Relaxed structures from a DFT study of one Ne atom in organosilicate glass (SiCOH) with one methyl group to each Si (modelled as Si22C22O33H66)

They can include metastable forms, forms that only their symmetry keeps from distorting, and reference structures, such as a clean host or a free molecule. Many lattices were held, and may come from another functional. Learned potentials proposed many of the starting structures, and made any amorphous part.

A cell of the film with one added Ne (22 C, 66 H, 1 Ne, 33 O and 22 Si atoms), relaxed in r2SCAN+rVV10:
144
Lattice="12.3945 -0.1529 0.0934 -0.1521 12.0076 0.1371 0.0972 0.1353 11.3159" pbc="T T T"
H 4.548 3.786 0.136
H 5.018 2.086 0.263
H 11.376 10.862 0.32
C 5.407 11.147 0.31
H 5.079 10.102 0.361
H 1.14 0.688 0.473
H 11.895 2.695 0.514
H 6.225 3.365 0.486
Si 0.066 5.224 0.503
Si 7.248 11.271 0.471
H 7.638 1.685 0.661
C 5.187 3.083 0.68
C 5.727 6.72 0.744
H 4.681 6.407 0.859
H 2.565 1.575 1.024
H 9.161 3.469 1.025
H 9.757 7.229 0.985
C 9.142 8.129 1.081
C 0.746 8.69 1.115
H 1.192 9.69 1.133
H 4.914 11.7 1.118
H 2.44 11.811 1.111
C 1.965 0.674 1.19
O 1.507 5.066 1.248
H 8.41 5.065 1.171
H 6.357 5.982 1.251
H 5.838 7.67 1.281
H 12.089 8.635 1.495
H 9.74 8.888 1.595
C 8.835 4.231 1.741
O 11.358 5.488 1.721
H 8.298 7.902 1.74
H 1.246 8.086 1.881
O 7.66 10.871 1.999
H 3.964 8.867 2.346
H 8.045 3.809 2.366
Si 4.764 3.171 2.47
O 3.291 3.818 2.662
Si 10.264 4.824 2.735
Si 2.15 4.949 2.723
H 9.144 1.552 2.817
Si 1.309 0.643 2.91
O 2.788 6.374 3.123
O 4.716 1.696 3.165
O 0.508 2.026 3.184
O 9.976 10.632 3.248
O 0.138 11.407 3.227
O 5.845 4.085 3.272
C 4.029 8.897 3.439
Si 8.447 11.201 3.372
O 10.949 3.581 3.535
C 8.599 1.001 3.588
H 7.577 1.396 3.635
H 11.567 8.088 3.601
H 5.018 9.287 3.702
O 1.034 4.535 3.816
O 9.84 5.963 3.81
H 3.272 9.602 3.799
O 2.516 0.459 3.994
Si -0.003 3.294 4.058
Si 3.751 7.215 4.131
Si 11.347 10.504 4.129
O 5.163 6.42 4.306
C 11.806 8.746 4.44
Si 3.883 1.186 4.485
H 9.096 1.22 4.539
Si 5.956 5.039 4.579
H 0.484 8.816 4.555
O 7.673 10.402 4.566
O 7.507 5.338 4.838
O 8.326 7.859 4.79
Si 8.796 6.32 5.002
H 5.118 11.2 5.044
H 11.268 8.365 5.312
O 3.451 2.491 5.363
C 4.933 0.059 5.481
O 11.085 11.288 5.55
O 3.03 7.302 5.584
Si 7.969 9.206 5.63
H 5.83 0.589 5.823
C 12.246 2.732 5.932
O 5.349 4.269 5.874
H 0.166 6.268 6.043
H 11.496 1.948 6.069
H 0.809 2.516 6.22
H 5.64 8.622 6.17
Si 3.95 3.622 6.419
O 2.82 4.784 6.442
H 11.957 3.608 6.521
O 9.275 9.61 6.516
H 4.239 11.71 6.499
C 9.507 6.076 6.681
C 6.527 8.937 6.728
H 8.802 0.626 6.84
H 9.851 5.045 6.822
Si 2.481 6.339 6.784
H 10.346 6.747 6.879
Si 10.305 10.81 6.901
C 0.671 6.561 6.97
H 0.424 7.609 7.173
H 3.771 9.645 7.232
H 6.277 9.838 7.298
H 8.748 6.28 7.445
C 9.533 0.2 7.537
H 6.759 8.156 7.459
H 0.271 5.963 7.796
H 10.195 1.006 7.87
H 2.134 9.689 7.908
O 11.415 10.202 7.924
C 4.152 2.845 8.081
O 3.293 6.739 8.137
H 3.461 2.001 8.173
H 5.169 2.472 8.239
C 3.197 9.61 8.16
H 6.486 5.657 8.252
H 8.831 11.836 8.547
H 3.465 10.482 8.768
H 3.921 3.551 8.882
Si 3.539 8.051 9.079
C 6.335 5.475 9.322
H 5.414 4.898 9.422
Si 11.374 9.749 9.487
O 5.066 8.021 9.61
O 0.26 8.935 9.624
H 7.164 4.854 9.681
O 10.005 8.917 9.743
Ne 9.813 5.748 10.051
O 7.654 7.83 10.055
H 7.871 1.425 10.258
H 0.557 3.459 10.33
Si 6.226 7.066 10.259
H -0.004 11.951 10.252
O 2.563 7.922 10.378
H 10.626 11.908 10.377
H 11.223 3.688 10.478
C 11.473 11.243 10.568
Si 8.716 8.849 10.733
H 5.157 11.687 10.668
O 0.297 6.571 10.751
Si 0.995 8.049 10.774
O 8.065 10.344 10.777
C 12.133 3.618 11.08
C 8.14 1.095 11.267
H 9.233 1.124 11.353

A cell of the film with one added Ne (22 C, 66 H, 1 Ne, 33 O and 22 Si atoms), relaxed in r2SCAN+rVV10:
144
Lattice="12.3945 -0.1529 0.0934 -0.1521 12.0076 0.1371 0.0972 0.1353 11.3159" pbc="T T T"
H 4.545 3.742 0.145
H 5.048 2.054 0.292
H 11.4 10.904 0.32
C 5.427 11.118 0.315
H 11.789 2.743 0.383
H 5.101 10.072 0.364
H 1.125 0.738 0.492
H 6.23 3.359 0.499
Si 0.064 5.247 0.52
Si 7.267 11.246 0.486
H 7.651 1.664 0.671
C 5.198 3.058 0.698
C 5.779 6.706 0.762
H 4.734 6.391 0.878
H 9.796 7.212 1
H 2.529 1.648 1.055
H 9.189 3.444 1.073
C 9.187 8.116 1.099
C 0.836 8.749 1.135
H 1.303 9.739 1.141
H 4.927 11.669 1.119
H 2.448 11.886 1.108
C 1.953 0.73 1.206
O 1.502 5.002 1.248
H 8.467 5.057 1.151
H 6.41 5.972 1.271
H 5.887 7.658 1.295
H 12.183 8.723 1.519
H 9.794 8.872 1.607
C 8.862 4.235 1.757
O 11.384 5.499 1.769
H 8.346 7.896 1.764
H 1.324 8.141 1.904
O 7.671 10.848 2.017
H 3.978 8.852 2.347
H 8.049 3.846 2.376
Si 4.776 3.157 2.486
O 3.299 3.798 2.678
Si 2.153 4.926 2.724
H 9.157 1.547 2.805
Si 10.278 4.832 2.766
Si 1.311 0.652 2.93
O 2.793 6.359 3.097
O 4.736 1.685 3.189
O 0.5 2.019 3.248
O 0.151 11.403 3.229
O 5.854 4.08 3.283
O 9.99 10.628 3.262
C 4.022 8.881 3.44
Si 8.461 11.198 3.384
C 8.609 1.001 3.579
H 7.586 1.393 3.617
O 10.953 3.59 3.576
H 11.609 8.089 3.595
H 5.005 9.274 3.721
O 1.046 4.534 3.834
O 9.84 5.973 3.833
H 3.257 9.585 3.786
O 2.529 0.451 3.997
Si 0.002 3.304 4.1
Si 3.74 7.198 4.126
Si 11.364 10.499 4.138
O 5.153 6.408 4.316
C 11.823 8.741 4.445
Si 3.892 1.173 4.501
H 9.1 1.232 4.531
Si 5.957 5.035 4.59
H 0.497 8.814 4.587
O 7.693 10.416 4.593
O 8.326 7.866 4.811
O 7.504 5.345 4.851
Si 8.793 6.325 5.022
H 5.092 11.167 5.067
H 11.265 8.35 5.301
O 3.461 2.478 5.381
C 4.932 0.039 5.499
O 3.006 7.275 5.573
O 11.11 11.282 5.561
Si 7.984 9.216 5.653
H 5.844 0.552 5.825
O 5.357 4.262 5.886
C 12.258 2.775 5.983
H 11.569 1.938 6.131
H 0.166 6.245 6.119
H 5.655 8.653 6.193
H 0.842 2.644 6.288
Si 3.964 3.607 6.437
H 11.897 3.638 6.55
O 2.83 4.767 6.473
O 9.3 9.605 6.533
H 4.24 11.709 6.526
C 9.506 6.074 6.7
H 9.828 5.037 6.839
Si 2.496 6.326 6.802
C 6.543 8.96 6.754
H 8.82 0.613 6.856
H 10.361 6.728 6.888
Si 10.332 10.804 6.914
Ne 1.6 0.164 6.965
C 0.691 6.545 7.032
H 0.445 7.593 7.236
H 3.812 9.64 7.245
H 6.3 9.863 7.323
C 9.559 0.194 7.549
H 8.757 6.297 7.469
H 6.765 8.176 7.484
H 10.218 1.006 7.873
H 0.312 5.949 7.869
H 2.183 9.683 7.938
O 11.444 10.196 7.934
C 4.18 2.823 8.093
O 3.343 6.74 8.13
H 3.463 2.001 8.203
H 5.188 2.414 8.222
C 3.248 9.604 8.179
H 6.513 5.616 8.275
H 8.865 11.832 8.565
H 3.521 10.477 8.783
H 3.995 3.534 8.901
Si 3.59 8.04 9.088
C 6.385 5.446 9.351
H 5.476 4.856 9.476
Si 11.412 9.764 9.504
O 5.115 7.996 9.624
H 7.23 4.841 9.702
O 0.316 8.976 9.653
O 10.055 8.916 9.771
O 7.709 7.802 10.069
H 0.432 3.57 10.205
H 0.01 11.989 10.243
H 7.89 1.397 10.27
Si 6.277 7.044 10.275
H 11.124 3.882 10.446
O 2.606 7.907 10.383
H 10.638 11.927 10.366
C 11.493 11.273 10.565
H 5.183 11.657 10.67
O 0.318 6.627 10.811
Si 1.049 8.086 10.802
Si 8.76 8.833 10.751
O 8.091 10.32 10.795
C 12.048 3.715 11.009
C 8.157 1.071 11.282
H 9.249 1.102 11.371

A cell of the film with one added Ne (22 C, 66 H, 1 Ne, 33 O and 22 Si atoms), relaxed in r2SCAN+rVV10:
144
Lattice="12.3945 -0.1529 0.0934 -0.1521 12.0076 0.1371 0.0972 0.1353 11.3159" pbc="T T T"
H 4.529 3.782 0.121
H 4.993 2.08 0.255
H 11.82 2.741 0.342
H 11.335 10.905 0.349
C 5.344 11.108 0.439
H 1.127 0.696 0.476
H 6.206 3.355 0.465
Si 0.052 5.256 0.491
H 5.022 10.061 0.486
Si 7.192 11.234 0.508
H 7.582 1.646 0.702
C 5.168 3.079 0.666
C 5.7 6.718 0.73
H 4.655 6.4 0.842
H 2.54 1.593 1.04
H 9.164 3.461 1.034
H 9.746 7.222 0.966
H 8.428 5.067 1.137
C 9.125 8.118 1.075
C 0.76 8.75 1.147
H 2.435 11.831 1.116
C 1.949 0.685 1.198
O 1.483 5.019 1.235
H 6.333 5.978 1.229
H 1.208 9.749 1.17
H 5.807 7.664 1.275
H 4.901 11.642 1.288
H 12.104 8.696 1.529
H 9.723 8.877 1.59
C 8.837 4.241 1.73
O 11.36 5.503 1.73
H 8.288 7.88 1.74
H 1.259 8.139 1.907
O 7.668 10.83 2.016
H 8.035 3.838 2.353
H 3.861 8.908 2.403
Si 4.756 3.173 2.457
O 3.288 3.827 2.662
Si 10.259 4.837 2.732
Si 2.129 4.939 2.712
H 9.161 1.532 2.783
Si 1.293 0.644 2.918
O 2.747 6.378 3.099
O 4.705 1.698 3.153
O 0.479 2.019 3.194
O 0.134 11.399 3.24
O 5.847 4.081 3.254
O 9.977 10.606 3.266
Si 8.453 11.19 3.382
O 10.936 3.592 3.536
C 3.966 8.898 3.493
C 8.611 0.996 3.562
H 7.591 1.395 3.598
H 11.601 8.079 3.64
H 4.967 9.271 3.733
O 1.028 4.524 3.821
O 9.835 5.977 3.805
H 3.229 9.597 3.906
O 2.504 0.471 3.997
Si 3.706 7.194 4.134
Si 11.347 10.495 4.15
Si 12.373 3.141 4.157
O 5.128 6.411 4.272
Si 3.879 1.188 4.478
H 9.104 1.231 4.511
C 11.816 8.744 4.48
Si 5.944 5.046 4.555
H 0.491 8.825 4.618
O 7.675 10.423 4.595
O 7.489 5.372 4.808
O 8.345 7.883 4.795
Si 8.788 6.334 4.994
H 5.116 11.2 4.981
H 11.263 8.362 5.343
C 4.935 0.043 5.443
O 3.465 2.489 5.371
O 3 7.225 5.595
Si 7.97 9.217 5.647
O 11.078 11.293 5.561
H 5.835 0.563 5.793
C 12.225 2.735 5.938
O 5.354 4.28 5.857
H 11.501 1.926 6.069
H 0.16 6.196 6.109
H 0.796 2.55 6.234
H 5.655 8.564 6.156
Si 3.991 3.594 6.442
H 11.903 3.6 6.526
O 9.265 9.626 6.548
H 4.248 11.669 6.455
O 2.847 4.736 6.556
C 9.489 6.059 6.672
C 6.52 8.917 6.726
H 8.794 0.656 6.836
H 9.804 5.018 6.803
Si 2.481 6.298 6.835
H 10.348 6.705 6.872
Si 10.294 10.833 6.916
C 0.669 6.497 7.03
H 0.414 7.544 7.232
H 3.741 9.623 7.172
H 6.229 9.814 7.28
H 8.737 6.28 7.439
C 9.526 0.235 7.534
H 6.767 8.153 7.47
H 10.192 1.041 7.858
H 0.282 5.899 7.862
H 2.127 9.724 7.899
O 11.401 10.243 7.951
H 3.829 1.777 8.073
C 4.301 2.765 8.066
C 3.197 9.633 8.119
H 6.389 5.691 8.217
O 3.291 6.767 8.166
H 5.37 2.633 8.255
H 8.825 11.881 8.55
Ne 6.157 12.01 8.569
H 3.502 10.52 8.686
H 3.881 3.338 8.897
Si 3.537 8.098 9.08
C 6.232 5.498 9.284
H 5.281 4.97 9.377
Si 11.342 9.793 9.514
H 7.029 4.828 9.628
O 5.063 8.078 9.615
O 0.239 8.998 9.664
O 9.975 8.953 9.751
O 7.655 7.787 10.046
H 0.435 3.599 10.158
Si 6.198 7.077 10.245
H 7.772 1.399 10.293
H 11.12 3.875 10.424
O 2.56 8.002 10.382
H 10.535 11.922 10.418
H 12.302 11.875 10.362
C 11.408 11.288 10.597
Si 8.683 8.839 10.733
O 0.313 6.636 10.784
Si 0.998 8.117 10.801
O 7.972 10.307 10.786
H 5.033 11.668 10.832
C 12.054 3.722 10.974
C 8.067 1.062 11.292
H 9.161 1.093 11.352

A cell of the film (22 C, 66 H, 33 O and 22 Si atoms), relaxed in r2SCAN+rVV10:
143
Lattice="12.3945 -0.1529 0.0934 -0.1521 12.0076 0.1371 0.0972 0.1353 11.3159" pbc="T T T"
H 4.558 3.764 0.136
H 5.029 2.066 0.273
H 11.363 10.896 0.325
C 5.399 11.119 0.326
H 11.814 2.738 0.374
H 5.064 10.076 0.371
H 1.121 0.713 0.482
H 6.234 3.348 0.495
Si 0.051 5.252 0.514
Si 7.241 11.233 0.489
H 7.628 1.649 0.675
C 5.196 3.065 0.686
C 5.748 6.685 0.74
H 4.705 6.362 0.853
H 2.526 1.623 1.044
H 9.788 7.207 0.987
H 9.181 3.431 1.071
H 8.459 5.044 1.14
C 9.169 8.105 1.088
C 0.825 8.758 1.13
H 1.307 9.74 1.132
H 4.91 11.671 1.136
H 2.442 11.861 1.106
C 1.947 0.707 1.198
O 1.491 5.018 1.241
H 6.384 5.951 1.245
H 5.851 7.634 1.281
H 12.175 8.746 1.518
H 9.768 8.866 1.598
C 8.852 4.224 1.751
O 11.37 5.495 1.765
H 8.33 7.874 1.753
H 1.308 8.142 1.897
O 7.649 10.829 2.018
H 3.983 8.85 2.337
H 8.038 3.837 2.368
Si 4.765 3.159 2.473
O 3.295 3.814 2.66
Si 2.142 4.933 2.716
H 9.144 1.531 2.792
Si 10.264 4.826 2.762
Si 1.295 0.643 2.919
O 2.771 6.367 3.1
O 4.708 1.684 3.169
O 0.484 2.015 3.215
O 0.132 11.397 3.223
O 5.848 4.067 3.281
O 9.972 10.617 3.256
C 4.023 8.882 3.431
Si 8.443 11.186 3.381
C 8.595 0.991 3.569
H 7.573 1.388 3.605
O 10.942 3.59 3.578
H 11.586 8.081 3.59
H 5.007 9.271 3.715
O 1.039 4.523 3.824
O 9.823 5.969 3.825
H 3.259 9.589 3.772
O 2.506 0.452 3.997
Si -0.006 3.293 4.085
Si 3.731 7.201 4.119
Si 11.346 10.492 4.131
O 5.138 6.398 4.303
C 11.808 8.734 4.438
Si 3.872 1.178 4.489
H 9.087 1.224 4.519
Si 5.944 5.028 4.585
H 0.483 8.806 4.571
O 7.676 10.41 4.593
O 8.31 7.861 4.804
O 7.49 5.341 4.852
Si 8.779 6.321 5.017
H 5.09 11.183 5.052
H 11.255 8.344 5.298
O 3.441 2.485 5.366
C 4.921 0.051 5.485
O 3.004 7.29 5.569
O 11.091 11.276 5.553
Si 7.97 9.208 5.651
H 5.829 0.573 5.811
O 5.341 4.258 5.882
C 12.259 2.738 5.964
H 11.5 1.963 6.108
H 0.154 6.257 6.094
H 0.82 2.506 6.24
H 5.649 8.61 6.201
Si 3.94 3.613 6.425
O 2.814 4.78 6.453
O 9.286 9.598 6.529
H 4.235 11.715 6.513
H 11.989 3.616 6.558
C 9.498 6.073 6.691
H 8.802 0.613 6.827
H 9.844 5.042 6.823
Si 2.482 6.338 6.79
C 6.532 8.944 6.755
H 10.34 6.744 6.881
Si 10.312 10.804 6.907
C 0.675 6.559 7.009
H 0.429 7.608 7.209
H 3.793 9.643 7.229
H 6.272 9.852 7.309
C 9.528 0.193 7.532
H 8.747 6.275 7.464
H 6.773 8.178 7.498
H 0.292 5.966 7.846
H 10.181 1.003 7.871
H 2.165 9.701 7.926
O 11.422 10.208 7.934
C 4.14 2.832 8.085
O 3.321 6.746 8.124
H 3.436 1.999 8.182
H 5.152 2.442 8.236
H 6.459 5.651 8.232
C 3.231 9.613 8.165
H 8.819 11.825 8.536
H 3.514 10.482 8.769
H 3.926 3.541 8.889
Si 3.567 8.049 9.078
C 6.342 5.458 9.304
H 5.432 4.869 9.427
Si 11.383 9.768 9.502
H 7.19 4.845 9.632
O 5.091 8.008 9.616
O 0.288 8.981 9.65
O 10.025 8.916 9.757
O 7.687 7.788 10.061
H 0.42 3.593 10.183
H -0.035 11.995 10.25
H 7.884 1.382 10.275
Si 6.248 7.041 10.256
O 2.583 7.92 10.371
H 10.593 11.918 10.376
H 11.107 3.871 10.459
C 11.453 11.271 10.571
Si 8.734 8.822 10.743
H 5.153 11.666 10.685
O 0.296 6.634 10.807
Si 1.027 8.093 10.796
O 8.054 10.305 10.793
C 12.044 3.718 11.003
C 8.139 1.055 11.289
H 9.23 1.084 11.39

A cell of the film with one added Ne (22 C, 66 H, 1 Ne, 33 O and 22 Si atoms), relaxed in r2SCAN+rVV10:
144
Lattice="11.8319 -0.1017 0.5703 -0.1065 12.2159 -0.0664 0.5727 -0.072 11.2829" pbc="T T T"
H 1.601 7.698 0.24
H 5.989 5.272 0.283
Si 1.671 0.932 0.413
H 2.573 6.231 0.48
O 5.137 1.809 0.667
H 8.286 4.135 0.816
O 1.221 11.621 0.793
H 11.189 1.579 0.867
O 11.547 5.082 0.868
H 4.717 6.352 0.86
C 1.874 6.923 0.96
C 5.342 5.497 1.137
Si 7.283 11.224 1.137
H 4.688 4.638 1.32
H 9.729 11.462 1.305
O 7.213 9.619 1.379
Si 0.396 5.999 1.539
H 9.004 0.786 1.679
O 2.076 1.807 1.728
Si 8.188 8.354 1.659
H 3.295 9.585 1.69
H 2.395 7.389 1.8
O 0.05 9.48 1.769
C 8.858 11.923 1.783
O 5.988 11.911 1.881
Si 5.588 1.23 2.109
Si 1.118 10.661 2.106
O 7.324 7.157 2.277
H 9.773 3.215 2.588
Si 6.33 5.927 2.624
C 2.792 10.036 2.551
O 6.792 2.12 2.683
O 0.838 4.92 2.674
O 9.325 8.81 2.722
O 11.114 6.888 2.756
H 3.425 10.864 2.898
H 8.942 11.744 2.86
O 4.298 1.297 3.1
Si 2.829 1.996 3.141
O 7.243 4.696 3.141
Si 10.84 8.433 3.177
O 0.477 11.509 3.348
H 2.754 9.3 3.361
O 2.976 3.574 3.474
C 9.381 2.945 3.575
H 5.988 9.835 3.635
Si 7.549 3.188 3.669
H 9.672 1.911 3.783
Si 1.889 4.733 3.893
O 5.373 6.378 3.854
O 2.736 6.108 4.119
O 1.953 1.344 4.326
H 9.882 3.595 4.303
H 7.018 8.652 4.45
C 6.406 9.545 4.603
H 0.269 8.777 4.705
Si 1.003 0.092 4.763
Si 4.126 6.529 4.87
H 7.062 10.354 4.943
C 11.042 8.652 4.994
H 0.258 3.452 5.194
H 5.773 2.98 5.347
O 4.011 8.1 5.276
H 10.588 9.588 5.335
C 6.867 2.939 5.373
C 0.954 4.267 5.411
H 10.571 7.828 5.539
H 10.705 1.235 5.609
O 1.752 11.35 5.685
H 7.149 1.956 5.767
H 0.373 5.121 5.78
Si 5.062 9.236 5.81
H 4.042 1.371 5.917
H 7.219 3.699 6.078
O 4.251 10.605 6.071
C 11.339 0.587 6.22
H 1.618 3.932 6.214
H 4.282 4.419 6.152
H 8.333 7.623 6.247
C 4.348 5.488 6.379
H 9.11 6.035 6.375
H 7.348 6.169 6.396
H 10.627 11.955 6.492
C 8.273 6.645 6.735
Si 3.03 11.47 6.713
C 3.728 1.005 6.898
H 5.314 5.666 6.862
Ne 1.344 7.716 6.931
H 11.638 1.153 7.109
H 3.571 5.722 7.114
H 7.199 11.585 7.092
O 5.695 8.702 7.209
H 2.956 1.679 7.288
H 9.619 3.352 7.355
H 4.592 1.045 7.567
H 8.434 10.58 7.871
C 7.839 11.495 7.977
H 8.63 0.131 8.056
H 8.245 2.52 8.102
H 1.613 5.456 8.051
H 2.139 9.758 8.248
C 9.254 2.905 8.286
C 2.528 10.777 8.35
H 9.901 2.054 8.523
Si 8.343 6.831 8.57
H 4.434 3.098 8.687
Si 5.784 8.577 8.823
H 1.738 11.385 8.804
O 9.727 7.598 8.951
H 1.874 4.026 9.052
C 1.712 5.109 9.083
H 3.384 8.029 9.134
H 3.368 10.764 9.052
O 7.119 7.718 9.153
H 11.554 9.932 9.22
O 8.289 5.381 9.311
H 4.452 6.633 9.402
H 5.916 3.584 9.524
H 2.599 5.576 9.515
O 5.909 10.058 9.489
Si 6.802 11.416 9.496
O 5.899 0.476 9.618
C 4.344 7.712 9.551
C 4.918 3.154 9.665
Si 9.26 4.114 9.687
O 10.788 4.66 9.869
C 11.038 9.79 10.175
H 10.175 10.466 10.193
H 4.349 3.853 10.287
Si 10.49 8.043 10.32
Si 5.01 1.514 10.495
O 11.772 7.053 10.512
H 12.31 0.939 10.563
H 0.965 2.643 10.598
Si 12.013 5.437 10.573
H 4.318 7.899 10.627
O 3.532 0.858 10.699
O 7.746 11.444 10.821
C 0.775 1.605 10.884
H 11.725 10.073 10.98
H 7.693 3.013 11.281
C 8.731 3.352 11.275
H 9.366 2.483 11.486
O 9.464 7.805 11.566

A cell of the film with one added Ne (22 C, 66 H, 1 Ne, 33 O and 22 Si atoms), relaxed in r2SCAN+rVV10:
144
Lattice="11.8319 -0.1017 0.5703 -0.1065 12.2159 -0.0664 0.5727 -0.072 11.2829" pbc="T T T"
H 1.64 7.715 0.222
H 6.049 5.28 0.296
Si 1.711 0.918 0.424
H 2.635 6.257 0.432
O 5.199 1.813 0.683
H 11.298 1.749 0.805
H 8.322 4.374 0.847
O 11.638 5.048 0.758
H 4.805 6.431 0.78
O 1.188 11.635 0.833
C 1.919 6.923 0.922
C 5.37 5.552 1.108
Si 7.308 11.213 1.178
H 4.664 4.729 1.268
H 9.756 11.48 1.309
Si 0.44 5.97 1.451
O 7.26 9.617 1.479
H 9.019 0.81 1.608
O 2.108 1.81 1.73
Si 8.226 8.341 1.739
H 3.294 9.632 1.746
H 2.421 7.375 1.782
O 0.071 9.462 1.794
C 8.885 11.957 1.77
O 6.018 11.915 1.915
Si 5.627 1.238 2.134
Si 1.098 10.672 2.146
O 7.373 7.126 2.34
H 9.725 3.494 2.574
O 0.858 4.896 2.598
Si 6.279 5.97 2.65
O 11.122 6.844 2.624
C 2.78 10.077 2.605
O 6.834 2.12 2.716
O 9.365 8.773 2.815
H 8.982 11.842 2.853
H 3.403 10.909 2.96
O 4.33 1.32 3.115
Si 2.85 1.994 3.15
Si 10.898 8.356 3.177
O 7.049 4.702 3.292
H 2.739 9.335 3.41
O 0.426 11.504 3.385
C 9.379 3.128 3.546
O 2.966 3.572 3.495
H 5.675 9.673 3.53
H 9.753 2.107 3.673
Si 7.537 3.212 3.718
O 5.261 6.544 3.773
Si 1.85 4.72 3.868
O 2.666 6.105 4.139
O 1.976 1.312 4.319
H 9.852 3.758 4.309
H 6.937 8.81 4.42
C 6.173 9.587 4.499
H 0.471 8.271 4.588
H 6.669 10.543 4.697
Si 0.967 0.117 4.78
Si 4.071 6.52 4.867
C 11.243 8.397 4.986
Ne 9.107 10.822 5.049
C 0.855 4.247 5.344
C 6.99 2.815 5.444
O 3.913 8.04 5.427
H 11.038 9.366 5.444
H 5.905 2.675 5.488
H 10.654 7.639 5.51
H 10.652 1.257 5.555
H 12 3.332 5.667
H 0.262 5.1 5.694
O 1.654 11.369 5.747
H 7.454 1.882 5.787
Si 4.969 9.228 5.829
H 4.443 4.311 5.897
H 3.935 1.352 6.021
C 11.321 0.691 6.21
H 7.261 3.602 6.155
H 1.49 3.912 6.17
O 4.13 10.565 6.153
C 4.414 5.347 6.251
H 8.384 7.671 6.254
H 9.141 6.072 6.389
H 7.381 6.226 6.375
H 10.745 -0.125 6.658
H 5.368 5.56 6.743
C 8.304 6.691 6.735
Si 2.921 11.444 6.791
C 3.644 0.968 7.003
H 11.636 1.353 7.023
H 3.632 5.42 7.013
H 7.261 11.506 7.115
O 5.771 8.756 7.166
H 2.891 1.643 7.427
H 9.57 3.175 7.454
H 4.526 0.983 7.649
H 8.478 10.516 7.934
H 1.639 5.723 7.96
C 7.883 11.433 8.014
H 8.674 0.069 8.089
H 8.2 2.43 8.297
H 1.976 9.727 8.281
C 9.217 2.817 8.427
C 2.401 10.728 8.411
Si 8.338 6.849 8.573
H 9.859 1.982 8.728
H 4.451 3.049 8.701
H 1.828 4.145 8.743
Si 5.78 8.587 8.781
C 1.716 5.218 8.929
H 3.371 8.015 8.929
H 1.639 11.35 8.891
O 9.699 7.63 9.002
H 3.248 10.664 9.103
O 7.09 7.706 9.151
O 8.289 5.38 9.275
H 4.436 6.636 9.273
H 11.472 9.991 9.258
H 2.62 5.577 9.424
C 4.302 7.713 9.414
O 5.887 10.051 9.488
Si 6.822 11.383 9.517
O 5.963 0.477 9.633
H 5.874 3.606 9.594
C 4.895 3.122 9.697
Si 9.27 4.142 9.715
O 10.805 4.697 9.795
H 0.525 1.019 9.991
C 10.998 9.821 10.229
H 4.268 3.786 10.303
H 10.126 10.48 10.293
H 1.157 2.619 10.444
Si 10.479 8.066 10.364
Si 5.054 1.485 10.524
Si 12.04 5.47 10.489
O 11.771 7.082 10.513
H 4.199 7.9 10.485
O 3.606 0.77 10.757
C 0.876 1.633 10.827
O 7.746 11.373 10.855
H 11.712 10.099 11.012
H 7.766 3.133 11.423
C 8.789 3.514 11.377
O 9.487 7.808 11.632
H 9.46 2.694 11.66
